Relaxed structures: Fm-3m SrS(100) on Fm-3m CaSe(100)

1 cell of SrS(100) on 1 of CaSe(100), with [01-1] along [011]; the film is strained by −1.7% and −1.7% in the plane and +0.8% along its normal. The learned potential PET-MAD placed the film on the substrate, for up to three pairs of terminations. DFT then relaxed up to 6 Å on each side of the interface, with the rest of the substrate held and the rest of the film rigid, and the same atoms of each slab alone.

The interface (7 Ca, 6 S, 7 Se and 6 Sr atoms), relaxed in r2SCAN+rVV10:
26
Lattice="4.1864 0 0 0 4.1864 0 0 0 50.4" pbc="T T F"
Se 2.094 2.092 7.262
Ca 0.001 4.185 7.374
Ca 2.094 2.093 10.227
Se 4.185 4.186 10.268
Ca 0 0 13.206
Se 2.093 2.093 13.206
Se 0 0 16.166
Ca 2.093 2.093 16.166
Ca 0 0 19.126
Se 2.093 2.093 19.126
Se 0.002 0.002 22.091
Ca 2.096 2.095 22.067
Se 2.094 2.098 25.004
Ca 0 0.003 25.059
S 4.184 0.004 27.987
Sr 2.092 2.094 28.043
Sr 0.001 0 31.034
S 2.094 2.096 31.047
Sr 2.092 2.092 34.061
S 4.185 4.185 34.061
S 2.092 2.092 37.098
Sr 4.185 4.185 37.098
S 0.003 0.004 40.118
Sr 2.095 2.095 40.135
Sr 0.004 0.002 43.095
S 2.096 2.096 43.138

The strained slab of Fm-3m SrS(100) alone (6 S and 6 Sr atoms), relaxed in r2SCAN+rVV10:
12
Lattice="4.1864 0 0 0 4.1864 0 0 0 28.8" pbc="T T F"
S 0.003 0.002 6.842
Sr 2.096 2.094 6.885
Sr 4.186 0 9.844
S 2.092 2.095 9.862
Sr 2.092 2.092 12.881
S 4.185 4.185 12.881
S 2.092 2.092 15.917
Sr 4.185 4.185 15.917
S 0.003 0.004 18.938
Sr 2.095 2.095 18.955
Sr 0.004 0.002 21.915
S 2.096 2.096 21.958
